Relaxed structures from a DFT study of an adlayer of CHC on Ni(111)

They can include metastable forms and reference structures, such as a clean host or a free molecule. Learned potentials proposed many of the starting structures, and made any amorphous part.

A slab (C2HNi64, net moment 38.7 μB), relaxed in rev-vdW-DF2 with the first 32 atoms held:
67
Lattice="9.8909 0 0 -4.9455 8.5658 0 0 0 22.5" pbc="T T F"
Ni 0 0 6
Ni 2.473 0 6
Ni 4.946 0 6
Ni 7.418 0 6
Ni -1.236 2.141 6
Ni 1.236 2.141 6
Ni 3.709 2.141 6
Ni 6.182 2.141 6
Ni -2.473 4.283 6
Ni 0 4.283 6
Ni 2.473 4.283 6
Ni 4.946 4.283 6
Ni -3.709 6.424 6
Ni -1.236 6.424 6
Ni 1.236 6.424 6
Ni 3.709 6.424 6
Ni 0 1.428 8.019
Ni 2.473 1.428 8.019
Ni 4.946 1.428 8.019
Ni 7.418 1.428 8.019
Ni -1.236 3.569 8.019
Ni 1.236 3.569 8.019
Ni 3.709 3.569 8.019
Ni 6.182 3.569 8.019
Ni -2.473 5.71 8.019
Ni 0 5.71 8.019
Ni 2.473 5.71 8.019
Ni 4.946 5.71 8.019
Ni -3.709 7.852 8.019
Ni -1.236 7.852 8.019
Ni 1.236 7.852 8.019
Ni 3.709 7.852 8.019
Ni 1.245 0.705 10.029
Ni 3.715 0.705 10.03
Ni 6.185 0.705 10.029
Ni 8.661 0.732 10.048
Ni 0.005 2.848 10.035
Ni 7.426 2.848 10.035
Ni 2.478 2.852 10.028
Ni 4.952 2.853 10.029
Ni -1.231 4.989 10.024
Ni 1.242 4.991 10.031
Ni 3.715 5.001 10.022
Ni 6.188 4.992 10.032
Ni -2.457 7.124 10.047
Ni -0.007 7.123 10.047
Ni 2.475 7.142 10.027
Ni 4.953 7.142 10.027
Ni 0.004 0.009 12.028
Ni 7.429 0.009 12.028
Ni 1.283 2.106 12.026
Ni 3.718 2.126 12.03
Ni 6.152 2.106 12.025
Ni 2.52 4.278 12.021
Ni 4.915 4.282 12.021
Ni 1.278 6.441 12.021
Ni 3.715 6.434 12.024
Ni 6.153 6.444 12.021
Ni -2.464 8.557 12.028
Ni 0.007 8.556 12.029
Ni -1.226 2.155 12.131
Ni 0.129 4.245 12.056
Ni 7.307 4.245 12.057
Ni -1.229 6.431 12.147
C -1.227 4.963 13.201
C -1.228 3.63 13.496
H -1.231 3.135 14.475

A slab (C2HNi64, net moment 38.7 μB), relaxed in rev-vdW-DF2 with the first 32 atoms held:
67
Lattice="9.8909 0 0 -4.9455 8.5658 0 0 0 22.5" pbc="T T F"
Ni 0 0 6
Ni 2.473 0 6
Ni 4.946 0 6
Ni 7.418 0 6
Ni -1.236 2.141 6
Ni 1.236 2.141 6
Ni 3.709 2.141 6
Ni 6.182 2.141 6
Ni -2.473 4.283 6
Ni 0 4.283 6
Ni 2.473 4.283 6
Ni 4.946 4.283 6
Ni -3.709 6.424 6
Ni -1.236 6.424 6
Ni 1.236 6.424 6
Ni 3.709 6.424 6
Ni 0 1.428 8.019
Ni 2.473 1.428 8.019
Ni 4.946 1.428 8.019
Ni 7.418 1.428 8.019
Ni -1.236 3.569 8.019
Ni 1.236 3.569 8.019
Ni 3.709 3.569 8.019
Ni 6.182 3.569 8.019
Ni -2.473 5.71 8.019
Ni 0 5.71 8.019
Ni 2.473 5.71 8.019
Ni 4.946 5.71 8.019
Ni -3.709 7.852 8.019
Ni -1.236 7.852 8.019
Ni 1.236 7.852 8.019
Ni 3.709 7.852 8.019
Ni 1.246 0.707 10.022
Ni 3.715 0.712 10.029
Ni 6.194 0.714 10.031
Ni 8.668 0.727 10.047
Ni 0.009 2.855 10.026
Ni 2.477 2.85 10.041
Ni 4.955 2.853 10.032
Ni 7.44 2.85 10.047
Ni -1.234 4.998 10.022
Ni 1.239 4.991 10.039
Ni 6.179 4.989 10.024
Ni -2.473 7.132 10.02
Ni 0.007 7.134 10.03
Ni 2.481 7.137 10.031
Ni 4.942 7.131 10.025
Ni 3.692 4.98 10.057
Ni 4.966 0.002 12.028
Ni 7.437 0.011 12.03
Ni 3.758 2.119 12.026
Ni 6.208 2.138 12.031
Ni 4.957 4.277 12.028
Ni 7.387 4.301 12.02
Ni -1.246 6.447 12.016
Ni 3.717 6.423 12.029
Ni 6.183 6.418 12.024
Ni 1.249 6.463 12.025
Ni -2.448 8.535 12.016
Ni 4.953 8.518 12.021
Ni 1.265 2.029 12.062
Ni -1.202 2.154 12.14
Ni 2.509 4.295 12.145
Ni -0.074 4.353 12.061
C 1.249 3.565 13.219
C 0.097 2.904 13.517
H -0.346 2.65 14.487

A slab (C4H2Ni64, net moment 37.4 μB), relaxed in rev-vdW-DF2 with the first 32 atoms held:
70
Lattice="9.8909 0 0 -4.9455 8.5658 0 0 0 22.5" pbc="T T F"
Ni 0 0 6
Ni 2.473 0 6
Ni 4.946 0 6
Ni 7.418 0 6
Ni -1.236 2.141 6
Ni 1.236 2.141 6
Ni 3.709 2.141 6
Ni 6.182 2.141 6
Ni -2.473 4.283 6
Ni 0 4.283 6
Ni 2.473 4.283 6
Ni 4.946 4.283 6
Ni -3.709 6.424 6
Ni -1.236 6.424 6
Ni 1.236 6.424 6
Ni 3.709 6.424 6
Ni 0 1.428 8.019
Ni 2.473 1.428 8.019
Ni 4.946 1.428 8.019
Ni 7.418 1.428 8.019
Ni -1.236 3.569 8.019
Ni 1.236 3.569 8.019
Ni 3.709 3.569 8.019
Ni 6.182 3.569 8.019
Ni -2.473 5.71 8.019
Ni 0 5.71 8.019
Ni 2.473 5.71 8.019
Ni 4.946 5.71 8.019
Ni -3.709 7.852 8.019
Ni -1.236 7.852 8.019
Ni 1.236 7.852 8.019
Ni 3.709 7.852 8.019
Ni 1.256 0.696 10.043
Ni 3.709 0.73 10.049
Ni 6.188 0.705 10.028
Ni 8.665 0.7 10.021
Ni 4.95 2.847 10.036
Ni 7.431 2.847 10.015
Ni 0.015 2.851 10.02
Ni 2.478 2.853 10.031
Ni -1.231 5.003 10.021
Ni 1.239 5.009 10.048
Ni 3.711 4.991 10.021
Ni 6.188 4.99 10.028
Ni -2.472 7.143 10.028
Ni 0.005 7.143 10.024
Ni 4.934 7.124 10.04
Ni 2.472 7.12 10.064
Ni 7.466 0.016 12.017
Ni -1.212 2.118 12.024
Ni 1.219 2.101 12.021
Ni 6.257 2.143 12.017
Ni -2.439 4.238 12.011
Ni -0.025 4.234 12.008
Ni 6.177 6.426 12.011
Ni -4.926 8.556 12.024
Ni 4.982 0.132 12.055
Ni 3.71 2.202 12.126
Ni 2.367 4.251 12.052
Ni 5.066 4.252 12.063
Ni -1.312 6.342 12.053
Ni 3.716 6.441 12.136
Ni -2.45 8.564 12.121
Ni 1.222 6.438 12.154
C 3.71 4.989 13.204
C -0.05 7.182 13.205
C 3.71 3.658 13.507
C -1.205 7.847 13.5
H 3.71 3.166 14.487
H -1.634 8.086 14.482

A slab (C4H2Ni64, net moment 37.7 μB), relaxed in rev-vdW-DF2 with the first 32 atoms held:
70
Lattice="9.8909 0 0 -4.9455 8.5658 0 0 0 22.5" pbc="T T F"
Ni 0 0 6
Ni 2.473 0 6
Ni 4.946 0 6
Ni 7.418 0 6
Ni -1.236 2.141 6
Ni 1.236 2.141 6
Ni 3.709 2.141 6
Ni 6.182 2.141 6
Ni -2.473 4.283 6
Ni 0 4.283 6
Ni 2.473 4.283 6
Ni 4.946 4.283 6
Ni -3.709 6.424 6
Ni -1.236 6.424 6
Ni 1.236 6.424 6
Ni 3.709 6.424 6
Ni 0 1.428 8.019
Ni 2.473 1.428 8.019
Ni 4.946 1.428 8.019
Ni 7.418 1.428 8.019
Ni -1.236 3.569 8.019
Ni 1.236 3.569 8.019
Ni 3.709 3.569 8.019
Ni 6.182 3.569 8.019
Ni -2.473 5.71 8.019
Ni 0 5.71 8.019
Ni 2.473 5.71 8.019
Ni 4.946 5.71 8.019
Ni -3.709 7.852 8.019
Ni -1.236 7.852 8.019
Ni 1.236 7.852 8.019
Ni 3.709 7.852 8.019
Ni 1.247 0.715 10.013
Ni 3.718 0.71 10.032
Ni 6.194 0.709 10.022
Ni 8.668 0.724 10.044
Ni 4.966 2.842 10.045
Ni 0.005 2.859 10.025
Ni 2.479 2.855 10.035
Ni -1.234 4.993 10.018
Ni 6.181 4.984 10.021
Ni -2.471 7.132 10.014
Ni 0.01 7.131 10.036
Ni 2.479 7.133 10.036
Ni 4.944 7.131 10.019
Ni 7.429 2.838 10.062
Ni 1.241 5.01 10.054
Ni 3.697 4.976 10.051
Ni 3.725 2.143 12.015
Ni 4.961 4.276 12.026
Ni 7.393 4.297 12.017
Ni -1.283 6.418 12.009
Ni 3.76 6.397 12.023
Ni 6.186 6.405 12.023
Ni -4.895 8.515 12.009
Ni -2.484 8.531 12.007
Ni 1.27 2.043 12.059
Ni -1.169 2.172 12.136
Ni 6.209 2.157 12.14
Ni 2.513 4.309 12.136
Ni -0.065 4.364 12.058
Ni 1.254 6.477 12.129
Ni -0.092 8.537 12.06
Ni 2.61 8.543 12.056
C 6.208 0.704 13.212
C 1.262 3.585 13.221
C 0.113 2.917 13.519
C 1.257 7.937 13.505
H -0.33 2.661 14.489
H 1.252 7.433 14.48

A slab (C4H2Ni64, net moment 37.6 μB), relaxed in rev-vdW-DF2 with the first 32 atoms held:
70
Lattice="9.8909 0 0 -4.9455 8.5658 0 0 0 22.5" pbc="T T F"
Ni 0 0 6
Ni 2.473 0 6
Ni 4.946 0 6
Ni 7.418 0 6
Ni -1.236 2.141 6
Ni 1.236 2.141 6
Ni 3.709 2.141 6
Ni 6.182 2.141 6
Ni -2.473 4.283 6
Ni 0 4.283 6
Ni 2.473 4.283 6
Ni 4.946 4.283 6
Ni -3.709 6.424 6
Ni -1.236 6.424 6
Ni 1.236 6.424 6
Ni 3.709 6.424 6
Ni 0 1.428 8.019
Ni 2.473 1.428 8.019
Ni 4.946 1.428 8.019
Ni 7.418 1.428 8.019
Ni -1.236 3.569 8.019
Ni 1.236 3.569 8.019
Ni 3.709 3.569 8.019
Ni 6.182 3.569 8.019
Ni -2.473 5.71 8.019
Ni 0 5.71 8.019
Ni 2.473 5.71 8.019
Ni 4.946 5.71 8.019
Ni -3.709 7.852 8.019
Ni -1.236 7.852 8.019
Ni 1.236 7.852 8.019
Ni 3.709 7.852 8.019
Ni 1.243 0.728 10.047
Ni 3.715 0.701 10.023
Ni 6.187 0.702 10.028
Ni 8.659 0.712 10.018
Ni 2.487 2.838 10.05
Ni 4.938 2.84 10.044
Ni 0.01 2.855 10.03
Ni 7.422 2.858 10.023
Ni -1.23 5.011 10.047
Ni 1.243 4.984 10.023
Ni 3.714 4.985 10.028
Ni 6.186 4.995 10.017
Ni -2.463 7.138 10.03
Ni 0.014 7.12 10.05
Ni 2.466 7.123 10.045
Ni 4.949 7.141 10.023
Ni 9.865 0.005 12.018
Ni 6.226 2.146 12.02
Ni 8.63 2.115 12.017
Ni 4.992 4.271 12.02
Ni 7.391 4.288 12.019
Ni 3.754 6.428 12.02
Ni 6.158 6.398 12.017
Ni 2.52 8.554 12.02
Ni 3.762 2.117 12.14
Ni 1.212 2.17 12.117
Ni 2.603 4.24 12.054
Ni -0.112 4.254 12.062
Ni 1.29 6.399 12.141
Ni -1.26 6.452 12.117
Ni -2.585 8.537 12.062
Ni 0.13 8.522 12.054
C 3.728 0.664 13.213
C 1.257 4.947 13.213
C 1.238 3.615 13.499
C -1.232 7.898 13.499
H 1.254 3.102 14.468
H -1.214 7.385 14.468

A slab (C4H2Ni64, net moment 37.4 μB), relaxed in rev-vdW-DF2 with the first 32 atoms held:
70
Lattice="9.8909 0 0 -4.9455 8.5658 0 0 0 22.5" pbc="T T F"
Ni 0 0 6
Ni 2.473 0 6
Ni 4.946 0 6
Ni 7.418 0 6
Ni -1.236 2.141 6
Ni 1.236 2.141 6
Ni 3.709 2.141 6
Ni 6.182 2.141 6
Ni -2.473 4.283 6
Ni 0 4.283 6
Ni 2.473 4.283 6
Ni 4.946 4.283 6
Ni -3.709 6.424 6
Ni -1.236 6.424 6
Ni 1.236 6.424 6
Ni 3.709 6.424 6
Ni 0 1.428 8.019
Ni 2.473 1.428 8.019
Ni 4.946 1.428 8.019
Ni 7.418 1.428 8.019
Ni -1.236 3.569 8.019
Ni 1.236 3.569 8.019
Ni 3.709 3.569 8.019
Ni 6.182 3.569 8.019
Ni -2.473 5.71 8.019
Ni 0 5.71 8.019
Ni 2.473 5.71 8.019
Ni 4.946 5.71 8.019
Ni -3.709 7.852 8.019
Ni -1.236 7.852 8.019
Ni 1.236 7.852 8.019
Ni 3.709 7.852 8.019
Ni 1.238 0.707 10.03
Ni 3.713 0.715 10.033
Ni 6.184 0.716 10.023
Ni 8.65 0.7 10.05
Ni 0.01 2.843 10.02
Ni 2.495 2.842 10.042
Ni 7.426 2.849 10.033
Ni 4.946 2.862 10.024
Ni -1.212 4.979 10.038
Ni 1.237 4.981 10.041
Ni 3.708 5.007 10.024
Ni 6.19 4.998 10.021
Ni -2.462 7.129 10.024
Ni 0.005 7.133 10.031
Ni 2.472 7.147 10.045
Ni 4.948 7.158 10.044
Ni 1.384 2.099 12.05
Ni 6.191 2.261 12.042
Ni -2.481 4.333 12.013
Ni 2.524 4.294 12.018
Ni 4.947 4.343 12.019
Ni -3.712 6.436 12.029
Ni -1.244 6.384 12.021
Ni 1.25 6.377 12.018
Ni 3.721 6.438 12.027
Ni -2.473 8.508 12.018
Ni 0.011 0.013 12.13
Ni 3.772 2.134 12.116
Ni 8.589 2.119 12.054
Ni 0.018 4.286 12.147
Ni -0.073 8.466 12.062
Ni 2.458 8.525 12.147
C 6.151 0.731 13.202
C 0.05 2.826 13.211
C 5.01 1.415 13.505
C 0.05 1.492 13.496
H 0.027 0.984 14.467
H 4.586 1.665 14.485

A slab (C6H3Ni64, net moment 36.4 μB), relaxed in rev-vdW-DF2 with the first 32 atoms held:
73
Lattice="9.8909 0 0 -4.9455 8.5658 0 0 0 22.5" pbc="T T F"
Ni 0 0 6
Ni 2.473 0 6
Ni 4.946 0 6
Ni 7.418 0 6
Ni -1.236 2.141 6
Ni 1.236 2.141 6
Ni 3.709 2.141 6
Ni 6.182 2.141 6
Ni -2.473 4.283 6
Ni 0 4.283 6
Ni 2.473 4.283 6
Ni 4.946 4.283 6
Ni -3.709 6.424 6
Ni -1.236 6.424 6
Ni 1.236 6.424 6
Ni 3.709 6.424 6
Ni 0 1.428 8.019
Ni 2.473 1.428 8.019
Ni 4.946 1.428 8.019
Ni 7.418 1.428 8.019
Ni -1.236 3.569 8.019
Ni 1.236 3.569 8.019
Ni 3.709 3.569 8.019
Ni 6.182 3.569 8.019
Ni -2.473 5.71 8.019
Ni 0 5.71 8.019
Ni 2.473 5.71 8.019
Ni 4.946 5.71 8.019
Ni -3.709 7.852 8.019
Ni -1.236 7.852 8.019
Ni 1.236 7.852 8.019
Ni 3.709 7.852 8.019
Ni 1.259 0.702 10.045
Ni 3.714 0.729 10.043
Ni 6.202 0.701 10.04
Ni 8.667 0.701 10.019
Ni 2.463 2.842 10.044
Ni 4.946 2.843 10.026
Ni 7.436 2.846 10.018
Ni 0.016 2.851 10.024
Ni -1.231 5.005 10.017
Ni 1.244 5.01 10.042
Ni 3.704 4.992 10.02
Ni 6.181 4.985 10.016
Ni -2.47 7.144 10.027
Ni 0.01 7.145 10.02
Ni 4.937 7.125 10.041
Ni 2.479 7.135 10.084
Ni 4.985 0.122 12.046
Ni 6.218 2.158 12
Ni -2.46 4.276 12.001
Ni -0.021 4.285 11.999
Ni 6.203 6.384 11.999
Ni -4.835 8.469 12.048
Ni 7.451 0.001 12.139
Ni 1.21 2.093 12.115
Ni -1.245 2.231 12.058
Ni 3.705 2.188 12.115
Ni 2.359 4.236 12.051
Ni 5.054 4.245 12.056
Ni -1.298 6.352 12.057
Ni 1.23 6.43 12.14
Ni 3.72 6.394 12.141
Ni -2.407 8.546 12.114
C 8.713 0.71 13.215
C 3.706 4.946 13.215
C -0.017 7.173 13.213
C -0.023 1.374 13.508
C 3.699 3.613 13.508
C -1.168 7.842 13.509
H 0.399 1.631 14.487
H 3.705 3.119 14.487
H -1.598 8.083 14.489

A slab (C6H3Ni64, net moment 36.4 μB), relaxed in rev-vdW-DF2 with the first 32 atoms held:
73
Lattice="9.8909 0 0 -4.9455 8.5658 0 0 0 22.5" pbc="T T F"
Ni 0 0 6
Ni 2.473 0 6
Ni 4.946 0 6
Ni 7.418 0 6
Ni -1.236 2.141 6
Ni 1.236 2.141 6
Ni 3.709 2.141 6
Ni 6.182 2.141 6
Ni -2.473 4.283 6
Ni 0 4.283 6
Ni 2.473 4.283 6
Ni 4.946 4.283 6
Ni -3.709 6.424 6
Ni -1.236 6.424 6
Ni 1.236 6.424 6
Ni 3.709 6.424 6
Ni 0 1.428 8.019
Ni 2.473 1.428 8.019
Ni 4.946 1.428 8.019
Ni 7.418 1.428 8.019
Ni -1.236 3.569 8.019
Ni 1.236 3.569 8.019
Ni 3.709 3.569 8.019
Ni 6.182 3.569 8.019
Ni -2.473 5.71 8.019
Ni 0 5.71 8.019
Ni 2.473 5.71 8.019
Ni 4.946 5.71 8.019
Ni -3.709 7.852 8.019
Ni -1.236 7.852 8.019
Ni 1.236 7.852 8.019
Ni 3.709 7.852 8.019
Ni 1.25 0.728 10.029
Ni 3.719 0.718 10.015
Ni 6.192 0.705 10.008
Ni 8.671 0.709 10.021
Ni 7.437 2.841 10.038
Ni 2.476 2.863 10.017
Ni 4.954 2.862 10.024
Ni -1.238 4.982 10.021
Ni 1.227 4.984 10.044
Ni 6.17 4.985 10.049
Ni -2.477 7.131 10.027
Ni -0.004 7.126 10.019
Ni 2.483 7.132 10.032
Ni 0.005 2.848 10.082
Ni 3.716 5.018 10.053
Ni 4.969 7.132 10.052
Ni 2.508 -0.001 11.994
Ni 6.181 2.099 11.997
Ni 2.45 4.383 12.045
Ni 1.229 6.441 12.003
Ni 0.019 8.553 11.996
Ni 0.119 0.02 12.05
Ni 7.349 0.013 12.061
Ni 1.265 2.15 12.13
Ni 3.793 2.057 12.059
Ni 8.664 2.069 12.128
Ni 4.905 4.242 12.116
Ni 7.336 4.175 12.054
Ni -0.016 4.273 12.143
Ni -3.661 6.381 12.118
Ni 3.743 6.422 12.137
Ni -1.204 6.508 12.056
C 2.51 2.869 13.22
C -1.279 4.989 13.22
C 3.745 7.857 13.238
C 8.678 0.622 13.523
C 3.658 3.546 13.51
C -2.43 5.661 13.508
H 8.69 1.143 14.489
H 4.083 3.813 14.485
H -2.861 5.92 14.483

A slab (C6H3Ni64, net moment 36.4 μB), relaxed in rev-vdW-DF2 with the first 32 atoms held:
73
Lattice="9.8909 0 0 -4.9455 8.5658 0 0 0 22.5" pbc="T T F"
Ni 0 0 6
Ni 2.473 0 6
Ni 4.946 0 6
Ni 7.418 0 6
Ni -1.236 2.141 6
Ni 1.236 2.141 6
Ni 3.709 2.141 6
Ni 6.182 2.141 6
Ni -2.473 4.283 6
Ni 0 4.283 6
Ni 2.473 4.283 6
Ni 4.946 4.283 6
Ni -3.709 6.424 6
Ni -1.236 6.424 6
Ni 1.236 6.424 6
Ni 3.709 6.424 6
Ni 0 1.428 8.019
Ni 2.473 1.428 8.019
Ni 4.946 1.428 8.019
Ni 7.418 1.428 8.019
Ni -1.236 3.569 8.019
Ni 1.236 3.569 8.019
Ni 3.709 3.569 8.019
Ni 6.182 3.569 8.019
Ni -2.473 5.71 8.019
Ni 0 5.71 8.019
Ni 2.473 5.71 8.019
Ni 4.946 5.71 8.019
Ni -3.709 7.852 8.019
Ni -1.236 7.852 8.019
Ni 1.236 7.852 8.019
Ni 3.709 7.852 8.019
Ni 1.231 0.708 10.038
Ni 3.714 0.716 10.022
Ni 6.194 0.715 10.014
Ni 0.006 2.855 10.021
Ni 2.481 2.856 10.025
Ni -1.227 4.986 10.026
Ni 3.707 4.973 10.043
Ni 6.185 4.979 10.024
Ni -2.474 7.127 10.014
Ni 0.009 7.138 10.02
Ni 2.481 7.132 10.032
Ni 4.944 7.132 10.019
Ni 8.675 0.714 10.065
Ni 7.43 2.831 10.058
Ni 4.968 2.861 10.055
Ni 1.25 5.013 10.052
Ni 1.326 2.058 12.048
Ni 3.731 2.153 12.008
Ni -2.455 4.265 12.009
Ni 3.622 6.349 12.043
Ni -3.595 6.369 12.047
Ni -1.239 6.428 12.001
Ni -2.455 8.544 11.994
Ni 2.556 8.557 12.042
Ni -1.205 2.145 12.144
Ni 6.19 2.173 12.137
Ni 2.438 4.246 12.12
Ni 4.952 4.284 12.121
Ni -0.011 4.398 12.066
Ni 1.214 6.493 12.117
Ni -4.903 8.526 12.145
Ni -0.098 8.551 12.052
C 6.176 0.73 13.218
C 0.05 2.868 13.219
C 4.962 7.067 13.211
C 1.201 3.538 13.511
C 4.953 5.732 13.499
C 1.217 7.964 13.507
H 1.63 3.784 14.489
H 4.96 5.231 14.474
H 1.224 7.456 14.478

A slab (C6H3Ni64, net moment 36.2 μB), relaxed in rev-vdW-DF2 with the first 32 atoms held:
73
Lattice="9.8909 0 0 -4.9455 8.5658 0 0 0 22.5" pbc="T T F"
Ni 0 0 6
Ni 2.473 0 6
Ni 4.946 0 6
Ni 7.418 0 6
Ni -1.236 2.141 6
Ni 1.236 2.141 6
Ni 3.709 2.141 6
Ni 6.182 2.141 6
Ni -2.473 4.283 6
Ni 0 4.283 6
Ni 2.473 4.283 6
Ni 4.946 4.283 6
Ni -3.709 6.424 6
Ni -1.236 6.424 6
Ni 1.236 6.424 6
Ni 3.709 6.424 6
Ni 0 1.428 8.019
Ni 2.473 1.428 8.019
Ni 4.946 1.428 8.019
Ni 7.418 1.428 8.019
Ni -1.236 3.569 8.019
Ni 1.236 3.569 8.019
Ni 3.709 3.569 8.019
Ni 6.182 3.569 8.019
Ni -2.473 5.71 8.019
Ni 0 5.71 8.019
Ni 2.473 5.71 8.019
Ni 4.946 5.71 8.019
Ni -3.709 7.852 8.019
Ni -1.236 7.852 8.019
Ni 1.236 7.852 8.019
Ni 3.709 7.852 8.019
Ni 1.241 0.73 10.046
Ni 3.718 0.702 10.02
Ni 6.186 0.708 10.029
Ni 8.655 0.731 10.035
Ni -0.003 2.848 10.044
Ni 2.485 2.838 10.044
Ni 4.937 2.848 10.05
Ni 7.418 2.862 10.019
Ni -1.227 5.008 10.043
Ni 1.248 4.98 10.019
Ni 3.732 4.978 10.039
Ni 6.182 4.999 10.018
Ni -2.463 7.137 10.025
Ni 0.022 7.115 10.037
Ni 2.472 7.122 10.037
Ni 4.945 7.149 10.018
Ni 9.865 0.007 12.019
Ni 2.623 4.237 12.044
Ni -2.457 4.414 12.035
Ni 3.76 6.424 12.015
Ni 6.145 6.45 12.011
Ni 0.116 8.493 12.038
Ni 2.523 8.517 12.008
Ni 3.719 2.097 12.137
Ni 6.145 2.067 12.054
Ni 8.644 2.108 12.146
Ni 1.217 2.17 12.11
Ni -0.064 4.269 12.056
Ni 5.012 4.272 12.115
Ni 1.304 6.395 12.141
Ni -1.237 6.48 12.099
Ni -2.586 8.543 12.064
C 3.728 0.648 13.216
C 7.409 2.896 13.209
C 1.3 4.947 13.221
C 1.286 3.613 13.495
C 6.268 3.581 13.506
C -1.216 7.882 13.504
H 1.288 3.087 14.456
H 5.825 3.822 14.479
H -1.198 7.37 14.473

A slab (C8H4Ni64, net moment 34.8 μB), relaxed in rev-vdW-DF2 with the first 32 atoms held:
76
Lattice="9.8909 0 0 -4.9455 8.5658 0 0 0 22.5" pbc="T T F"
Ni 0 0 6
Ni 2.473 0 6
Ni 4.946 0 6
Ni 7.418 0 6
Ni -1.236 2.141 6
Ni 1.236 2.141 6
Ni 3.709 2.141 6
Ni 6.182 2.141 6
Ni -2.473 4.283 6
Ni 0 4.283 6
Ni 2.473 4.283 6
Ni 4.946 4.283 6
Ni -3.709 6.424 6
Ni -1.236 6.424 6
Ni 1.236 6.424 6
Ni 3.709 6.424 6
Ni 0 1.428 8.019
Ni 2.473 1.428 8.019
Ni 4.946 1.428 8.019
Ni 7.418 1.428 8.019
Ni -1.236 3.569 8.019
Ni 1.236 3.569 8.019
Ni 3.709 3.569 8.019
Ni 6.182 3.569 8.019
Ni -2.473 5.71 8.019
Ni 0 5.71 8.019
Ni 2.473 5.71 8.019
Ni 4.946 5.71 8.019
Ni -3.709 7.852 8.019
Ni -1.236 7.852 8.019
Ni 1.236 7.852 8.019
Ni 3.709 7.852 8.019
Ni 1.242 0.728 10.041
Ni 3.722 0.697 10.016
Ni 6.202 0.701 10.04
Ni 8.65 0.734 10.034
Ni -0.005 2.848 10.04
Ni 2.491 2.832 10.033
Ni 4.942 2.846 10.041
Ni 7.414 2.866 10.017
Ni -1.231 5.011 10.04
Ni 1.249 4.98 10.016
Ni 3.729 4.984 10.04
Ni 6.177 5.016 10.034
Ni -2.478 7.131 10.04
Ni 0.019 7.115 10.033
Ni 2.469 7.129 10.041
Ni 4.941 7.149 10.017
Ni 0.012 0.135 12.033
Ni 2.603 4.21 12.03
Ni -2.461 4.418 12.033
Ni 0.131 8.493 12.03
Ni 3.731 2.095 12.135
Ni 6.152 2.064 12.05
Ni 1.237 2.201 12.092
Ni 8.634 2.169 12.134
Ni 5.007 4.236 12.093
Ni -0.071 4.279 12.052
Ni 3.679 6.347 12.05
Ni 1.259 6.378 12.135
Ni -1.236 6.484 12.092
Ni 6.161 6.452 12.134
Ni 2.534 8.519 12.093
Ni -2.544 8.561 12.052
C 3.76 0.651 13.221
C 7.393 2.914 13.219
C 1.287 4.933 13.221
C 4.921 7.197 13.219
C 1.292 3.601 13.499
C 6.245 3.586 13.503
C -1.181 7.884 13.499
C 3.772 7.869 13.503
H 1.294 3.077 14.463
H 5.796 3.853 14.467
H -1.179 7.36 14.463
H 3.324 8.136 14.467

A slab (C8H4Ni64, net moment 35.6 μB), relaxed in rev-vdW-DF2 with the first 32 atoms held:
76
Lattice="9.8909 0 0 -4.9455 8.5658 0 0 0 22.5" pbc="T T F"
Ni 0 0 6
Ni 2.473 0 6
Ni 4.946 0 6
Ni 7.418 0 6
Ni -1.236 2.141 6
Ni 1.236 2.141 6
Ni 3.709 2.141 6
Ni 6.182 2.141 6
Ni -2.473 4.283 6
Ni 0 4.283 6
Ni 2.473 4.283 6
Ni 4.946 4.283 6
Ni -3.709 6.424 6
Ni -1.236 6.424 6
Ni 1.236 6.424 6
Ni 3.709 6.424 6
Ni 0 1.428 8.019
Ni 2.473 1.428 8.019
Ni 4.946 1.428 8.019
Ni 7.418 1.428 8.019
Ni -1.236 3.569 8.019
Ni 1.236 3.569 8.019
Ni 3.709 3.569 8.019
Ni 6.182 3.569 8.019
Ni -2.473 5.71 8.019
Ni 0 5.71 8.019
Ni 2.473 5.71 8.019
Ni 4.946 5.71 8.019
Ni -3.709 7.852 8.019
Ni -1.236 7.852 8.019
Ni 1.236 7.852 8.019
Ni 3.709 7.852 8.019
Ni 1.227 0.716 10.043
Ni 3.726 0.699 10.045
Ni 6.185 0.695 10.042
Ni 8.66 0.72 10.017
Ni 2.486 2.849 10.017
Ni 4.972 2.83 10.03
Ni -0.002 2.881 10.03
Ni 7.419 2.869 10.044
Ni -1.245 4.999 10.043
Ni 1.254 4.982 10.045
Ni 3.712 4.978 10.042
Ni 6.187 5.003 10.017
Ni 0.013 7.132 10.017
Ni 2.499 7.113 10.03
Ni -2.475 7.164 10.03
Ni 4.947 7.152 10.044
Ni 3.793 2.136 12.045
Ni -1.19 2.199 12.042
Ni 1.197 2.192 12.031
Ni 4.979 4.208 12.031
Ni 1.32 6.419 12.045
Ni -3.663 6.482 12.042
Ni -1.276 6.475 12.031
Ni 2.507 8.491 12.031
Ni 9.856 0.033 12.13
Ni 6.18 2.11 12.108
Ni 2.493 4.22 12.131
Ni -0.019 4.281 12.107
Ni 7.383 4.316 12.13
Ni 3.707 6.392 12.108
Ni 0.02 8.503 12.131
Ni -2.492 8.564 12.107
C 2.47 1.398 13.253
C 7.401 1.422 13.252
C -0.003 5.681 13.253
C 4.929 5.705 13.252
C 8.57 0.794 13.528
C 2.503 2.726 13.526
C 6.098 5.077 13.528
C 0.03 7.009 13.526
H 9.056 0.534 14.477
H 2.517 3.276 14.475
H 6.583 4.817 14.476
H 0.044 7.559 14.475
